Crystal record: BaSrPd4Sn4 (P-1)

BaSrPd4Sn4 was built from BaPd2Sn2 (C2/m; itself a constructed crystal) by replacing 50% of the Ba by Sr in an ordered pattern.

The geometry is from PBEsol (420 eV cutoff) under symmetry constraints. Values from the hybrid HSE06, the machine-learned potential PET-OMAD-S and r2SCAN follow a separate relaxation.

Computing times, on virtual CPUs of a shared Intel Xeon server
Method | k-points | One run
PBEsol | 8×7×6 | 3.6 min on 4 CPUs
r2SCAN | 8×7×6 | 2.3 min on 6 CPUs
HSE06 | 8×7×6 | 7.4 min on 16 CPUs
PET-OMAD-S | n/a | under 1 s on 1 CPU
PBEsol+DMFT (w2dynamics) | 6×6×6 | not given
One run is the wall time to compute the 10-atom cell from scratch, at fixed geometry with those k-points, plus any analysis of its bands, orbitals and charges, which differs between methods. DMFT's k-points and times are for primitive cells, which can have fewer atoms, and one run covers its bands and all the iterations of its loop.

HSE06 tends to make a metal's bands too wide and its moments too large, so a GGA is often nearer to measurement. The density of states is a broadened average over interpolated bands, and can be 20% or more from the value at the Fermi level itself. The k-mesh alone changes the proportions of a cell here by 12.4%, so axial ratios and single lattice constants are uncertain by about that much.

The crystal is triclinic (P-1). Its primitive cell in extended XYZ format, in Å:
10
Lattice="-5.6772 -2.5337 0.0728 -3.7684 2.3147 -4.5619 1.6043 -4.5599 -4.4588" pbc="T T T"
Pd -0.769 -2.382 -5.33
Pd -6.344 -0.199 -5.353
Pd -7.073 -2.397 -3.618
Pd -1.497 -4.58 -3.595
Sn -4.572 -4.633 -7.161
Sn -0.646 -2.232 -2.673
Sn -3.27 -0.146 -1.787
Sn -7.195 -2.547 -6.275
Sr 0 0 0
Ba -3.921 -2.389 -4.474

Property | PBEsol | HSE06 | PET-OMAD-S | r2SCAN
Formation energy (eV/atom) | −0.732 | −0.828 | −0.718 | −0.743
Volume per atom (Å³) | 23.88 | 24.64 | 23.89 | 24.61
Bulk modulus (GPa) | n/a | n/a | 62 | n/a
Density of states within 0.4 eV of E_F (states/eV per atom) | 0.48 | 0.37 | n/a | 0.45

It has no band gap in PBEsol, and the states at the Fermi level are mainly Sn p and Pd d. It has none in HSE06 either. Dynamical mean-field theory (PBEsol+DMFT in w2dynamics; U = 5.1 eV and J = 0.7 eV on Pd d) describes the paramagnet at 600 K. Such results depend on U and J. The paramagnet is a Fermi liquid. It has a mass enhancement of 1.0 and no large unscreened d moment.

At 0 K, PBEsol finds no imaginary vibration at the zone centre.